Relaxed structures: Zn0.5625Cd0.4375Te/Zn0.5625Cd0.3125Mg0.125Te on Zn0.625Cd0.375Te(001)

Each layer is strained to the substrate's lattice, and an alloy is one quasirandom cell.

Bulk Zn0.5625Cd0.4375Te, strained in its (001) plane (7 Cd, 16 Te and 9 Zn atoms), relaxed in r2SCAN+rVV10:
32
Lattice="8.8417 0 0 0 8.8417 0 0 0 12.6166" pbc="T T T"
Zn 0.039 0.033 0.725
Zn 4.377 0.042 0.725
Zn 0.048 4.372 0.731
Cd 4.386 4.382 0.734
Te 6.626 0.002 2.119
Te 2.21 0.106 2.247
Te 6.739 4.421 2.264
Te 2.114 4.308 2.387
Zn 2.195 2.151 3.91
Cd 6.642 2.154 3.915
Cd 2.195 6.68 3.909
Cd 6.644 6.69 3.911
Te 0.109 2.099 5.516
Te 4.308 2.11 5.494
Te 4.418 6.736 5.621
Te 8.841 6.74 5.645
Cd 4.376 4.382 7.147
Zn 0.037 0.044 7.159
Zn 4.375 0.046 7.156
Cd 0.042 4.379 7.152
Te 6.637 0.116 8.587
Te 2.194 0.005 8.709
Te 6.63 4.315 8.801
Te 2.209 4.425 8.919
Zn 6.654 2.148 10.277
Zn 2.192 2.154 10.282
Zn 2.189 6.693 10.288
Cd 6.661 6.701 10.28
Te 4.422 2.101 11.711
Te 0.004 2.189 11.799
Te 4.316 6.741 11.827
Te 0.113 6.635 11.919

Bulk Zn0.5625Cd0.3125Mg0.125Te, strained in its (001) plane (5 Cd, 2 Mg, 16 Te and 9 Zn atoms), relaxed in r2SCAN+rVV10:
32
Lattice="8.8417 0 0 0 8.8417 0 0 0 12.5782" pbc="T T T"
Zn 4.365 8.819 0.743
Zn 0.06 4.444 0.774
Mg 4.364 4.449 0.762
Zn 0.053 8.822 0.77
Te 6.625 0.029 2.136
Te 6.712 4.4 2.227
Te 2.21 8.822 2.325
Te 2.123 4.425 2.428
Zn 2.166 2.165 3.874
Mg 6.659 2.183 3.86
Zn 2.167 6.659 3.867
Cd 6.671 6.671 3.87
Te 4.342 2.209 5.378
Te 4.311 6.631 5.384
Te 0.068 2.093 5.497
Te 0.11 6.735 5.505
Cd 0.055 4.416 7.09
Cd 4.36 4.424 7.105
Zn 0.059 8.832 7.102
Cd 4.378 8.836 7.109
Te 6.745 8.749 8.631
Te 6.633 4.527 8.747
Te 2.107 0.003 8.764
Te 2.203 4.414 8.888
Zn 2.169 2.167 10.287
Cd 6.663 2.179 10.285
Zn 2.186 6.672 10.286
Zn 6.681 6.678 10.281
Te 4.422 6.719 11.721
Te 4.307 2.132 11.816
Te 0.022 6.636 11.827
Te 0.108 2.21 11.914

A superlattice of the two layers (17 Cd, 4 Mg, 48 Te and 27 Zn atoms), relaxed in r2SCAN:
96
Lattice="8.8417 0 0 0 8.8417 0 0 0 37.7922" pbc="T T T"
Zn 0.053 0.022 0.687
Zn 4.362 0.035 0.666
Zn 0.064 4.378 0.737
Cd 4.375 4.392 0.713
Te 6.619 0.005 2.063
Te 2.216 0.09 2.224
Te 6.734 4.419 2.239
Te 2.124 4.319 2.393
Zn 2.201 2.143 3.885
Cd 6.641 2.144 3.886
Cd 2.201 6.685 3.912
Cd 6.644 6.702 3.878
Te 0.11 2.095 5.491
Te 4.314 2.107 5.474
Te 4.432 6.738 5.61
Te 8.834 6.741 5.629
Zn 0.041 0.046 7.145
Zn 4.38 0.047 7.143
Cd 0.046 4.374 7.133
Cd 4.381 4.379 7.131
Te 6.642 0.12 8.573
Te 2.2 0.006 8.695
Te 6.634 4.317 8.79
Te 2.215 4.426 8.906
Zn 6.656 2.149 10.266
Zn 2.2 2.155 10.274
Zn 2.199 6.696 10.283
Cd 6.665 6.707 10.266
Te 4.429 2.094 11.708
Te 0.006 2.187 11.781
Te 4.324 6.752 11.827
Te 0.115 6.643 11.905
Zn 0.035 0.037 13.335
Zn 0.045 4.372 13.32
Cd 4.395 4.383 13.333
Zn 4.383 0.047 13.36
Te 6.64 0.008 14.764
Te 2.196 0.114 14.872
Te 6.746 4.415 14.859
Te 2.112 4.294 14.964
Zn 2.167 2.167 16.534
Cd 2.179 6.655 16.481
Cd 6.673 6.669 16.528
Cd 6.662 2.174 16.553
Te 4.3 2.146 18.09
Te 0.111 2.2 18.19
Te 4.404 6.691 18.186
Te 0.028 6.629 18.279
Zn 0.052 0.017 19.699
Zn 4.361 0.023 19.674
Zn 0.059 4.397 19.712
Mg 4.359 4.394 19.716
Te 6.622 0.064 21.071
Te 6.711 4.364 21.169
Te 2.207 0.011 21.26
Te 2.118 4.403 21.368
Zn 2.162 2.167 22.834
Mg 6.663 2.179 22.834
Zn 2.164 6.667 22.777
Cd 6.667 6.673 22.768
Te 4.341 2.21 24.329
Te 4.31 6.633 24.297
Te 0.104 6.737 24.42
Te 0.067 2.095 24.454
Cd 0.05 4.43 26.028
Cd 4.353 4.437 26.037
Zn 0.057 8.822 26.041
Cd 4.373 8.826 26.041
Te 6.74 8.748 27.567
Te 2.105 0.001 27.705
Te 6.624 4.531 27.682
Te 2.2 4.417 27.828
Zn 2.166 2.168 29.234
Cd 6.652 2.181 29.221
Zn 2.183 6.671 29.229
Zn 6.673 6.679 29.216
Te 4.419 6.726 30.662
Te 4.303 2.125 30.768
Te 0.015 6.634 30.758
Te 0.099 2.214 30.853
Zn 0.057 4.451 32.291
Mg 4.367 4.455 32.262
Zn 0.045 8.817 32.275
Zn 4.362 8.813 32.285
Te 6.636 0.013 33.667
Te 6.698 4.41 33.739
Te 2.185 8.809 33.847
Te 2.142 4.439 33.927
Zn 2.162 2.176 35.357
Mg 6.665 2.188 35.353
Zn 2.163 6.65 35.408
Cd 6.671 6.66 35.418
Te 4.342 2.121 36.849
Te 4.306 6.721 36.94
Te 0.071 2.21 36.98
Te 0.111 6.615 37.067
